Relaxed structures from a DFT study of these cases:
- aniline adsorbed on hydroxylated monoclinic HfO2(-111), with 2.3 terminal OH and 2.3 bridging OH per nm²
- the reaction aniline → NHPh* + H* (by N-H scission) on hydroxylated monoclinic HfO2(-111), with 2.3 terminal OH and 2.3 bridging OH per nm²
- the reaction OH* + aniline → NHPh* + H2O on hydroxylated monoclinic HfO2(-111), with 2.3 terminal OH and 2.3 bridging OH per nm²

They can include metastable forms and reference structures, such as a clean host or a free molecule. Learned potentials proposed many of the starting structures, and made any amorphous part.

A slab (C6H19Hf36NO78), relaxed in r2SCAN+rVV10 with the first 45 atoms held:
140
Lattice="11.8704 0 0 -4.9449 11.0328 0 0 0 32.5" pbc="T T F"
H 5.751 0.775 6.004
H 0.148 4.439 6
H 6.411 8.122 6.001
O 6.536 0.742 6.556
O 0.933 4.409 6.553
O 7.196 8.091 6.554
H 7.313 2.317 6.789
H 1.708 5.995 6.787
H -3.897 9.674 6.787
O 7.827 3.063 7.194
O 2.221 6.74 7.193
O -3.384 10.418 7.194
O 10.59 0.437 7.717
O 4.985 4.115 7.717
O -0.62 7.793 7.717
O 4.18 0.523 7.891
O -1.425 4.201 7.891
O 4.84 7.878 7.891
O 1.743 1.992 8.309
Hf 9.5 2.307 8.263
O 8.008 5.67 8.308
Hf 3.895 5.984 8.263
O 2.403 9.348 8.307
Hf -1.71 9.662 8.263
Hf 6.26 0.164 8.485
O 8.253 0.694 8.528
Hf 3.756 2.563 8.468
Hf 0.655 3.841 8.484
O 2.648 4.372 8.528
Hf -1.849 6.241 8.467
Hf 6.92 7.519 8.484
O -2.957 8.05 8.527
Hf 4.416 9.918 8.467
Hf 0.508 0.409 8.787
Hf 6.774 4.087 8.787
Hf 1.168 7.764 8.787
O 5.817 2.116 9.188
O 0.213 5.793 9.187
O 6.478 9.47 9.187
O -0.556 2.245 9.378
O 5.71 5.923 9.378
O 0.104 9.6 9.378
O 8.502 3.201 9.728
O 2.897 6.879 9.728
O -2.708 10.556 9.728
O 3.708 2.79 10.426
O -1.913 6.457 10.436
O 4.376 10.134 10.443
O 6.623 0.141 10.794
O 1.004 3.844 10.777
O 7.294 7.526 10.816
O 6.469 3.98 10.94
O 0.863 7.665 10.947
O 0.202 0.289 10.95
Hf 5.497 1.975 11.289
Hf -0.125 5.665 11.298
Hf 6.161 9.333 11.3
O 4.217 0.417 11.546
Hf -0.27 2.288 11.533
Hf 6.002 5.969 11.546
O -1.395 4.081 11.583
O 4.884 7.77 11.56
Hf 0.377 9.644 11.593
O 9.633 1.655 11.708
O 4.038 5.372 11.707
O -1.598 9.039 11.703
Hf -2.689 10.871 11.734
Hf 8.508 3.476 11.755
Hf 2.907 7.19 11.752
Hf 8.355 0.102 11.999
Hf 2.758 3.814 11.959
Hf -2.828 7.458 12.034
O 1.768 1.83 12.306
O 8.02 5.453 12.36
O 2.42 9.158 12.366
O 7.223 1.935 12.508
O 1.636 5.645 12.497
O -3.967 9.322 12.589
O 4.54 2.981 12.837
O -1.082 6.619 12.855
O 5.196 10.247 12.901
O -0.261 2.591 13.554
O 6.023 6.352 13.587
O 0.383 9.977 13.612
O -2.341 10.979 13.834
O 8.805 3.482 13.908
O 3.246 7.226 13.907
O 2.438 3.702 14.054
O -3.225 7.314 14.142
O 3.095 11.028 14.101
Hf 1.496 1.735 14.451
Hf 7.753 5.341 14.49
Hf 2.099 9.066 14.5
Hf -3.523 9.392 14.736
O 0.24 0.159 14.82
O 5.564 1.394 14.838
Hf 7.558 1.908 14.82
Hf 4.499 3.234 14.792
O 0.021 5.038 14.79
Hf 2.004 5.638 14.764
Hf 5.177 10.585 14.846
O 6.5 3.77 14.94
Hf -1.12 6.84 14.874
O 0.928 7.451 14.912
Hf -1.263 3.451 15.032
Hf 5.027 7.174 15.076
O -1.506 8.83 15.137
O 6.409 8.817 15.201
Hf -0.715 10.847 15.174
O 9.684 1.552 15.438
O 4.063 5.294 15.415
O 3.242 1.78 15.572
O 9.499 5.254 15.558
O 3.933 9.016 15.554
O 0.431 2.684 16.111
O 6.649 6.243 16.132
O 1.024 10.021 16.16
H 0.946 3.429 16.493
O -2.593 10.437 16.451
H 1.543 10.757 16.565
O 7.334 1.348 16.764
O 1.715 5.154 16.762
H 7.16 6.654 16.84
H 1.921 0.167 16.854
N -0.543 6.936 17.211
H 8.159 1.308 17.256
H 2.541 5.105 17.252
H 0.255 6.293 17.31
H -0.215 7.896 17.282
H -2.498 8.607 17.868
C -1.634 6.647 18.066
C -2.621 7.61 18.28
H -1 4.632 18.442
C -1.781 5.37 18.604
C 8.116 7.279 19.018
H 7.359 8.036 19.194
C 8.95 5.049 19.326
C 7.954 5.997 19.532
H 8.838 4.05 19.732
H 7.066 5.741 20.095

A slab (C6H19Hf36NO78), relaxed in r2SCAN+rVV10 with the first 45 atoms held:
140
Lattice="11.8704 0 0 -4.9449 11.0328 0 0 0 32.5" pbc="T T F"
H 5.751 0.775 6.004
H 0.148 4.439 6
H 6.411 8.122 6.001
O 6.536 0.742 6.556
O 0.933 4.409 6.553
O 7.196 8.091 6.554
H 7.313 2.317 6.789
H 1.708 5.995 6.787
H -3.897 9.674 6.787
O 7.827 3.063 7.194
O 2.221 6.74 7.193
O -3.384 10.418 7.194
O 10.59 0.437 7.717
O 4.985 4.115 7.717
O -0.62 7.793 7.717
O 4.18 0.523 7.891
O -1.425 4.201 7.891
O 4.84 7.878 7.891
O 1.743 1.992 8.309
Hf 9.5 2.307 8.263
O 8.008 5.67 8.308
Hf 3.895 5.984 8.263
O 2.403 9.348 8.307
Hf -1.71 9.662 8.263
Hf 6.26 0.164 8.485
O 8.253 0.694 8.528
Hf 3.756 2.563 8.468
Hf 0.655 3.841 8.484
O 2.648 4.372 8.528
Hf -1.849 6.241 8.467
Hf 6.92 7.519 8.484
O -2.957 8.05 8.527
Hf 4.416 9.918 8.467
Hf 0.508 0.409 8.787
Hf 6.774 4.087 8.787
Hf 1.168 7.764 8.787
O 5.817 2.116 9.188
O 0.213 5.793 9.187
O 6.478 9.47 9.187
O -0.556 2.245 9.378
O 5.71 5.923 9.378
O 0.104 9.6 9.378
O 8.502 3.201 9.728
O 2.897 6.879 9.728
O -2.708 10.556 9.728
O 3.699 2.769 10.435
O -1.908 6.451 10.439
O 4.362 10.12 10.434
O 6.613 0.15 10.781
O 1.005 3.829 10.792
O 7.281 7.502 10.797
O 0.206 0.297 10.94
O 6.471 3.978 10.939
O 0.866 7.655 10.941
Hf 5.491 1.976 11.295
Hf -0.13 5.667 11.318
Hf 6.159 9.328 11.298
Hf -0.268 2.28 11.541
Hf 6.002 5.957 11.547
Hf 0.392 9.632 11.543
O 4.222 0.415 11.609
O -1.385 4.088 11.617
O 4.888 7.768 11.614
O 9.624 1.683 11.673
O 4.02 5.358 11.674
Hf 2.91 7.172 11.746
O -1.58 9.037 11.69
Hf -2.7 10.848 11.75
Hf 8.508 3.495 11.752
Hf 8.363 0.122 11.978
Hf 2.754 3.795 11.98
Hf -2.829 7.462 12.017
O 2.434 9.152 12.347
O 1.769 1.796 12.35
O 8.033 5.47 12.367
O 7.23 1.947 12.505
O 1.635 5.629 12.51
O -3.967 9.302 12.514
O 5.21 10.366 12.843
O 4.547 3.002 12.851
O -1.064 6.661 12.878
O -0.277 2.539 13.573
O 5.976 6.2 13.581
O 0.396 9.927 13.569
O 8.792 3.51 13.915
O 3.219 7.208 13.907
O -2.415 10.899 13.917
O 2.416 3.659 14.084
O -3.183 7.328 14.125
O 3.089 11.018 14.081
Hf 1.468 1.685 14.504
Hf 7.727 5.351 14.517
Hf 2.139 9.042 14.487
O 6.242 8.746 14.715
O 5.595 1.396 14.763
Hf 7.586 1.923 14.809
Hf 4.49 3.215 14.813
O -0.011 5.072 14.786
Hf 1.983 5.616 14.763
Hf -3.629 9.291 14.808
Hf 5.151 10.567 14.806
Hf -1.138 6.893 14.92
O 0.916 7.465 14.907
O 0.234 0.102 15
Hf -1.269 3.466 15.026
O 6.502 3.769 15.023
Hf 5.008 7.149 15.037
Hf -0.611 10.831 15.021
O 9.662 1.57 15.415
O 4.036 5.244 15.41
O -1.564 8.965 15.394
O 3.256 1.673 15.577
O -2.371 5.291 15.585
O 3.917 9.021 15.579
O 0.412 2.712 16.109
O 6.674 6.392 16.107
O 1.051 10.032 16.116
H 0.925 3.455 16.502
H 7.184 7.149 16.504
H 1.575 10.78 16.51
O 7.312 1.301 16.735
O 7.906 8.716 16.72
O 1.689 5.13 16.757
H 0.185 7.824 17.123
N -0.425 7.015 17.216
H 8.119 1.247 17.255
H 2.508 5.076 17.258
H 0.187 6.197 17.34
H -3.24 8.691 17.354
H -2.09 5.199 18.227
C -1.362 7.215 18.265
H -0.85 9.285 18.507
C -2.184 6.174 18.689
C -1.501 8.481 18.835
C 8.732 6.402 19.67
C -2.461 8.702 19.816
H 8.091 5.588 19.986
C -3.285 7.664 20.235
H -2.565 9.689 20.248
H 7.833 7.838 20.993

A slab (C6H19Hf36NO78), relaxed in r2SCAN+rVV10 with the first 45 atoms held:
140
Lattice="11.8704 0 0 -4.9449 11.0328 0 0 0 32.5" pbc="T T F"
H 5.751 0.775 6.004
H 0.148 4.439 6
H 6.411 8.122 6.001
O 6.536 0.742 6.556
O 0.933 4.409 6.553
O 7.196 8.091 6.554
H 7.313 2.317 6.789
H 1.708 5.995 6.787
H -3.897 9.674 6.787
O 7.827 3.063 7.194
O 2.221 6.74 7.193
O -3.384 10.418 7.194
O 10.59 0.437 7.717
O 4.985 4.115 7.717
O -0.62 7.793 7.717
O 4.18 0.523 7.891
O -1.425 4.201 7.891
O 4.84 7.878 7.891
O 1.743 1.992 8.309
Hf 9.5 2.307 8.263
O 8.008 5.67 8.308
Hf 3.895 5.984 8.263
O 2.403 9.348 8.307
Hf -1.71 9.662 8.263
Hf 6.26 0.164 8.485
O 8.253 0.694 8.528
Hf 3.756 2.563 8.468
Hf 0.655 3.841 8.484
O 2.648 4.372 8.528
Hf -1.849 6.241 8.467
Hf 6.92 7.519 8.484
O -2.957 8.05 8.527
Hf 4.416 9.918 8.467
Hf 0.508 0.409 8.787
Hf 6.774 4.087 8.787
Hf 1.168 7.764 8.787
O 5.817 2.116 9.188
O 0.213 5.793 9.187
O 6.478 9.47 9.187
O -0.556 2.245 9.378
O 5.71 5.923 9.378
O 0.104 9.6 9.378
O 8.502 3.201 9.728
O 2.897 6.879 9.728
O -2.708 10.556 9.728
O 3.708 2.788 10.427
O -1.913 6.457 10.437
O 4.375 10.134 10.442
O 6.622 0.141 10.794
O 1.005 3.842 10.778
O 7.294 7.526 10.814
O 6.47 3.98 10.938
O 0.863 7.664 10.948
O 0.203 0.289 10.951
Hf 5.497 1.974 11.289
Hf -0.126 5.665 11.3
Hf 6.161 9.333 11.3
Hf -0.27 2.287 11.533
Hf 6.002 5.97 11.54
O 4.218 0.418 11.552
O -1.394 4.08 11.587
O 4.882 7.772 11.559
Hf 0.378 9.643 11.594
O 9.632 1.656 11.706
O 4.037 5.372 11.703
O -1.597 9.038 11.701
Hf -2.69 10.87 11.736
Hf 8.508 3.475 11.754
Hf 2.905 7.188 11.751
Hf 8.354 0.103 11.999
Hf 2.759 3.814 11.961
Hf -2.827 7.458 12.035
O 1.769 1.829 12.31
O 8.023 5.453 12.358
O 2.42 9.155 12.369
O 7.221 1.936 12.509
O 1.636 5.643 12.498
O -3.965 9.32 12.589
O 4.55 2.99 12.839
O -1.082 6.62 12.858
O 5.195 10.255 12.895
O -0.265 2.582 13.556
O 6.026 6.351 13.574
O 0.382 9.975 13.613
O -2.348 10.974 13.839
O 8.789 3.482 13.908
O 3.245 7.217 13.908
O 2.443 3.699 14.057
O -3.229 7.308 14.145
O 3.093 11.029 14.1
Hf 1.492 1.729 14.455
Hf 7.756 5.348 14.484
Hf 2.095 9.065 14.504
Hf -3.526 9.385 14.744
O 0.238 0.153 14.84
O 5.563 1.394 14.835
Hf 7.56 1.908 14.827
Hf 4.5 3.227 14.795
O 0.025 5.033 14.786
Hf 2.003 5.632 14.769
Hf 5.173 10.581 14.842
Hf -1.12 6.835 14.883
O 0.931 7.446 14.919
Hf -1.266 3.449 15.034
O 6.505 3.777 15.009
Hf 5.022 7.176 15.057
O -1.504 8.825 15.127
O 6.396 8.803 15.146
Hf -0.719 10.841 15.175
O 9.678 1.553 15.436
O 4.068 5.29 15.437
O 9.504 5.244 15.547
O 3.241 1.775 15.573
O 3.926 9.021 15.554
O 0.428 2.684 16.11
O 6.646 6.278 16.135
O 1.022 10.023 16.159
H 0.943 3.429 16.494
O -2.587 10.42 16.455
H 1.542 10.759 16.566
O 7.332 1.343 16.77
O 1.714 5.138 16.763
H 6.466 5.597 16.792
H 1.924 0.144 16.866
N -0.541 6.909 17.212
H 8.155 1.298 17.264
H 2.538 5.091 17.256
H 0.279 6.293 17.29
H -0.246 7.876 17.314
H -2.541 8.479 17.97
C -1.6 6.552 18.09
H -0.876 4.551 18.378
C -2.611 7.469 18.364
C -1.68 5.252 18.585
C 8.163 7.074 19.12
C 9.087 4.866 19.333
H 7.377 7.79 19.327
C 8.065 5.773 19.6
H 9.027 3.854 19.714
H 7.209 5.47 20.189

A slab (C6H19Hf36NO78), relaxed in r2SCAN+rVV10 with the first 45 atoms held:
140
Lattice="11.8704 0 0 -4.9449 11.0328 0 0 0 32.5" pbc="T T F"
H 5.751 0.775 6.004
H 0.148 4.439 6
H 6.411 8.122 6.001
O 6.536 0.742 6.556
O 0.933 4.409 6.553
O 7.196 8.091 6.554
H 7.313 2.317 6.789
H 1.708 5.995 6.787
H -3.897 9.674 6.787
O 7.827 3.063 7.194
O 2.221 6.74 7.193
O -3.384 10.418 7.194
O 10.59 0.437 7.717
O 4.985 4.115 7.717
O -0.62 7.793 7.717
O 4.18 0.523 7.891
O -1.425 4.201 7.891
O 4.84 7.878 7.891
O 1.743 1.992 8.309
Hf 9.5 2.307 8.263
O 8.008 5.67 8.308
Hf 3.895 5.984 8.263
O 2.403 9.348 8.307
Hf -1.71 9.662 8.263
Hf 6.26 0.164 8.485
O 8.253 0.694 8.528
Hf 3.756 2.563 8.468
Hf 0.655 3.841 8.484
O 2.648 4.372 8.528
Hf -1.849 6.241 8.467
Hf 6.92 7.519 8.484
O -2.957 8.05 8.527
Hf 4.416 9.918 8.467
Hf 0.508 0.409 8.787
Hf 6.774 4.087 8.787
Hf 1.168 7.764 8.787
O 5.817 2.116 9.188
O 0.213 5.793 9.187
O 6.478 9.47 9.187
O -0.556 2.245 9.378
O 5.71 5.923 9.378
O 0.104 9.6 9.378
O 8.502 3.201 9.728
O 2.897 6.879 9.728
O -2.708 10.556 9.728
O 3.699 2.765 10.436
O -1.905 6.44 10.435
O 4.356 10.119 10.432
O 6.613 0.148 10.786
O 1.005 3.828 10.795
O 7.274 7.5 10.786
O 0.204 0.305 10.941
O 6.471 3.975 10.938
O 0.865 7.652 10.938
Hf 5.492 1.977 11.294
Hf -0.114 5.654 11.297
Hf 6.153 9.332 11.291
Hf 5.995 5.953 11.539
Hf 0.392 9.63 11.547
O 4.228 0.412 11.621
Hf -0.271 2.281 11.58
O -1.381 4.091 11.626
O 4.883 7.767 11.612
O 9.623 1.679 11.682
O 4.016 5.357 11.675
O -1.583 9.037 11.675
Hf -2.701 10.854 11.749
Hf 8.517 3.491 11.754
Hf 2.906 7.17 11.75
Hf 8.359 0.114 11.981
Hf 2.753 3.794 11.987
Hf -2.847 7.478 11.982
O 1.774 1.797 12.353
O 8.035 5.465 12.354
O 2.428 9.144 12.355
O 7.237 1.95 12.509
O 1.626 5.628 12.517
O -3.974 9.314 12.491
O 4.556 3.003 12.847
O 5.207 10.358 12.834
O -1.045 6.683 12.853
O -0.281 2.535 13.613
O 5.977 6.21 13.567
O 0.381 9.884 13.581
O 8.811 3.511 13.945
O 3.198 7.202 13.922
O -2.405 10.875 13.917
O 2.432 3.661 14.083
O -3.187 7.359 14.061
O 3.073 11 14.077
Hf 1.46 1.678 14.504
Hf 7.722 5.359 14.491
Hf 2.133 9.033 14.512
O 6.257 8.736 14.724
O 5.607 1.389 14.761
Hf 7.602 1.916 14.79
Hf 4.5 3.205 14.807
O -0.004 5.074 14.836
Hf 1.992 5.601 14.806
Hf -1.111 6.91 14.814
Hf -3.62 9.281 14.802
Hf 5.159 10.557 14.794
O 0.244 0.083 15.007
O 6.516 3.763 15.019
Hf 5.008 7.146 15.031
O 0.914 7.449 15.022
Hf -0.605 10.824 15.033
Hf -1.285 3.498 15.133
O 9.668 1.511 15.384
O 4.073 5.243 15.401
O -1.548 8.93 15.414
O -2.366 5.394 15.491
O 3.272 1.66 15.566
O 3.924 9.017 15.58
O 0.492 2.686 16.106
O 6.677 6.389 16.095
O 1.074 10.068 16.11
H 1.027 3.427 16.486
H 7.199 7.144 16.483
H 1.578 10.822 16.502
O 7.955 8.681 16.724
O 7.371 1.373 16.765
O 1.805 4.989 16.755
H 8.194 1.071 17.158
H 2.656 4.932 17.197
H -3.13 8.562 17.267
N 9.998 3.47 17.474
H 9.15 2.913 17.559
H -1.096 2.916 17.831
H 0.068 5.238 17.951
C -2.017 4.723 18.16
C -0.91 5.553 18.306
H 7.732 4.504 18.41
C 8.595 5.144 18.566
C -1.075 6.814 18.866
H -0.213 7.465 18.966
C 8.442 6.404 19.128
C -2.332 7.244 19.281
H 7.455 6.738 19.428
H -2.456 8.227 19.72

A slab (C6H19Hf36NO78), relaxed in r2SCAN+rVV10 with the first 45 atoms held:
140
Lattice="11.8704 0 0 -4.9449 11.0328 0 0 0 32.5" pbc="T T F"
H 5.751 0.775 6.004
H 0.148 4.439 6
H 6.411 8.122 6.001
O 6.536 0.742 6.556
O 0.933 4.409 6.553
O 7.196 8.091 6.554
H 7.313 2.317 6.789
H 1.708 5.995 6.787
H -3.897 9.674 6.787
O 7.827 3.063 7.194
O 2.221 6.74 7.193
O -3.384 10.418 7.194
O 10.59 0.437 7.717
O 4.985 4.115 7.717
O -0.62 7.793 7.717
O 4.18 0.523 7.891
O -1.425 4.201 7.891
O 4.84 7.878 7.891
O 1.743 1.992 8.309
Hf 9.5 2.307 8.263
O 8.008 5.67 8.308
Hf 3.895 5.984 8.263
O 2.403 9.348 8.307
Hf -1.71 9.662 8.263
Hf 6.26 0.164 8.485
O 8.253 0.694 8.528
Hf 3.756 2.563 8.468
Hf 0.655 3.841 8.484
O 2.648 4.372 8.528
Hf -1.849 6.241 8.467
Hf 6.92 7.519 8.484
O -2.957 8.05 8.527
Hf 4.416 9.918 8.467
Hf 0.508 0.409 8.787
Hf 6.774 4.087 8.787
Hf 1.168 7.764 8.787
O 5.817 2.116 9.188
O 0.213 5.793 9.187
O 6.478 9.47 9.187
O -0.556 2.245 9.378
O 5.71 5.923 9.378
O 0.104 9.6 9.378
O 8.502 3.201 9.728
O 2.897 6.879 9.728
O -2.708 10.556 9.728
O 3.697 2.763 10.435
O -1.903 6.447 10.437
O 4.357 10.119 10.433
O 6.613 0.146 10.786
O 1.006 3.828 10.791
O 7.276 7.502 10.788
O 0.203 0.302 10.94
O 6.472 3.975 10.939
O 0.866 7.655 10.939
Hf 5.492 1.976 11.293
Hf -0.115 5.656 11.3
Hf 6.153 9.332 11.293
Hf 5.998 5.954 11.54
Hf 0.392 9.631 11.548
O 4.226 0.413 11.62
Hf -0.272 2.282 11.567
O -1.383 4.091 11.613
O 4.884 7.768 11.614
O 9.624 1.678 11.68
O 4.019 5.359 11.674
O -1.583 9.038 11.678
Hf -2.701 10.853 11.749
Hf 8.516 3.49 11.754
Hf 2.906 7.172 11.751
Hf 8.36 0.113 11.983
Hf 2.754 3.798 11.983
Hf -2.844 7.475 11.989
O 1.763 1.797 12.354
O 8.04 5.466 12.354
O 2.43 9.147 12.359
O 7.234 1.947 12.507
O 1.63 5.629 12.509
O -3.973 9.311 12.497
O 4.554 3.004 12.841
O 5.208 10.36 12.841
O -1.047 6.683 12.861
O -0.291 2.559 13.603
O 5.987 6.214 13.566
O 0.382 9.886 13.582
O 8.811 3.506 13.931
O 3.198 7.199 13.922
O -2.402 10.878 13.915
O 2.434 3.661 14.077
O -3.186 7.348 14.076
O 3.084 11.01 14.084
Hf 1.465 1.682 14.501
Hf 7.734 5.353 14.49
Hf 2.13 9.031 14.517
O 6.255 8.744 14.729
O 5.603 1.392 14.756
Hf 7.601 1.923 14.787
Hf 4.496 3.205 14.801
O 0.004 5.069 14.801
Hf 1.991 5.598 14.812
Hf -1.109 6.892 14.832
Hf -3.619 9.284 14.794
Hf 5.157 10.563 14.804
O 0.241 0.092 14.989
O 6.512 3.766 15.01
Hf 5.006 7.148 15.023
O 0.915 7.446 15.028
Hf -0.603 10.823 15.037
Hf -1.264 3.481 15.12
O 9.664 1.546 15.416
O 4.085 5.243 15.401
O -1.55 8.93 15.414
O -2.351 5.354 15.492
O 3.267 1.662 15.564
O 3.924 9.019 15.575
O 0.468 2.686 16.091
O 6.677 6.393 16.098
O 1.077 10.069 16.106
H 1 3.429 16.48
H 7.201 7.157 16.467
H 1.586 10.817 16.507
O 1.802 4.956 16.736
O 7.949 8.696 16.719
O 7.335 1.368 16.755
H 8.176 1.194 17.189
H 2.641 4.895 17.202
H -3.117 8.603 17.237
H 7.195 3.128 17.789
H 6.576 4.701 17.821
H 9.593 2.716 18.113
C 9.69 3.796 18.171
N 7.272 4.063 18.178
H -0.044 3.738 18.254
C -0.917 4.374 18.263
C 8.533 4.599 18.258
C -0.762 5.751 18.4
H 0.228 6.182 18.445
C 8.701 5.974 18.483
C -1.905 6.536 18.535
H 7.822 6.595 18.609
H -1.8 7.601 18.718

A slab (C6H19Hf36NO78), relaxed in r2SCAN+rVV10 with the first 45 atoms held:
140
Lattice="11.8704 0 0 -4.9449 11.0328 0 0 0 32.5" pbc="T T F"
H 5.751 0.775 6.004
H 0.148 4.439 6
H 6.411 8.122 6.001
O 6.536 0.742 6.556
O 0.933 4.409 6.553
O 7.196 8.091 6.554
H 7.313 2.317 6.789
H 1.708 5.995 6.787
H -3.897 9.674 6.787
O 7.827 3.063 7.194
O 2.221 6.74 7.193
O -3.384 10.418 7.194
O 10.59 0.437 7.717
O 4.985 4.115 7.717
O -0.62 7.793 7.717
O 4.18 0.523 7.891
O -1.425 4.201 7.891
O 4.84 7.878 7.891
O 1.743 1.992 8.309
Hf 9.5 2.307 8.263
O 8.008 5.67 8.308
Hf 3.895 5.984 8.263
O 2.403 9.348 8.307
Hf -1.71 9.662 8.263
Hf 6.26 0.164 8.485
O 8.253 0.694 8.528
Hf 3.756 2.563 8.468
Hf 0.655 3.841 8.484
O 2.648 4.372 8.528
Hf -1.849 6.241 8.467
Hf 6.92 7.519 8.484
O -2.957 8.05 8.527
Hf 4.416 9.918 8.467
Hf 0.508 0.409 8.787
Hf 6.774 4.087 8.787
Hf 1.168 7.764 8.787
O 5.817 2.116 9.188
O 0.213 5.793 9.187
O 6.478 9.47 9.187
O -0.556 2.245 9.378
O 5.71 5.923 9.378
O 0.104 9.6 9.378
O 8.502 3.201 9.728
O 2.897 6.879 9.728
O -2.708 10.556 9.728
O 3.699 2.769 10.435
O -1.908 6.45 10.439
O 4.362 10.12 10.434
O 6.612 0.15 10.781
O 1.005 3.829 10.792
O 7.281 7.502 10.797
O 0.206 0.297 10.94
O 6.471 3.978 10.939
O 0.866 7.655 10.941
Hf 5.491 1.976 11.295
Hf -0.13 5.667 11.318
Hf 6.159 9.328 11.298
Hf -0.267 2.279 11.541
Hf 6.003 5.957 11.547
Hf 0.392 9.632 11.543
O 4.221 0.415 11.609
O -1.385 4.088 11.617
O 4.888 7.768 11.613
O 9.624 1.683 11.673
O 4.02 5.358 11.674
Hf 2.91 7.173 11.745
O -1.58 9.037 11.69
Hf -2.7 10.848 11.75
Hf 8.508 3.494 11.752
Hf 8.363 0.121 11.978
Hf 2.754 3.794 11.98
Hf -2.829 7.462 12.017
O 2.434 9.152 12.346
O 1.769 1.796 12.351
O 8.033 5.47 12.367
O 7.23 1.947 12.505
O 1.635 5.629 12.51
O -3.967 9.302 12.515
O 5.21 10.367 12.843
O 4.547 3.002 12.852
O -1.064 6.66 12.878
O -0.277 2.539 13.574
O 5.976 6.2 13.581
O 0.396 9.927 13.569
O 8.792 3.51 13.915
O 3.22 7.208 13.907
O -2.415 10.899 13.917
O 2.416 3.659 14.084
O -3.183 7.328 14.125
O 3.089 11.018 14.08
Hf 1.468 1.684 14.504
Hf 7.727 5.35 14.517
Hf 2.139 9.042 14.486
O 6.242 8.746 14.714
O 5.594 1.395 14.762
Hf 7.586 1.922 14.809
Hf 4.49 3.214 14.813
O -0.011 5.071 14.786
Hf 1.982 5.616 14.763
Hf -3.63 9.29 14.808
Hf 5.151 10.566 14.807
Hf -1.138 6.893 14.92
O 0.916 7.464 14.904
O 0.234 0.102 15.002
Hf -1.269 3.466 15.026
O 6.502 3.768 15.023
Hf 5.008 7.149 15.037
Hf -0.611 10.831 15.021
O 9.662 1.57 15.415
O 4.036 5.243 15.409
O -1.565 8.965 15.395
O 3.256 1.672 15.578
O -2.37 5.291 15.585
O 3.917 9.021 15.579
O 0.412 2.712 16.109
O 6.674 6.391 16.106
O 1.051 10.03 16.116
H 0.925 3.455 16.503
H 7.184 7.149 16.503
H 1.575 10.779 16.51
O 7.312 1.297 16.734
O 7.905 8.713 16.719
O 1.689 5.134 16.757
H 0.177 7.842 17.12
N -0.418 7.022 17.215
H 8.118 1.243 17.254
H 2.509 5.08 17.256
H 0.207 6.212 17.333
H -3.241 8.684 17.353
H -2.026 5.166 18.24
C -1.353 7.202 18.269
H -0.895 9.286 18.504
C -2.144 6.139 18.7
C -1.521 8.465 18.839
C 8.773 6.344 19.687
C -2.48 8.66 19.827
H 8.156 5.514 20.008
C -3.275 7.603 20.251
H -2.607 9.645 20.258
H 7.845 7.757 21.015
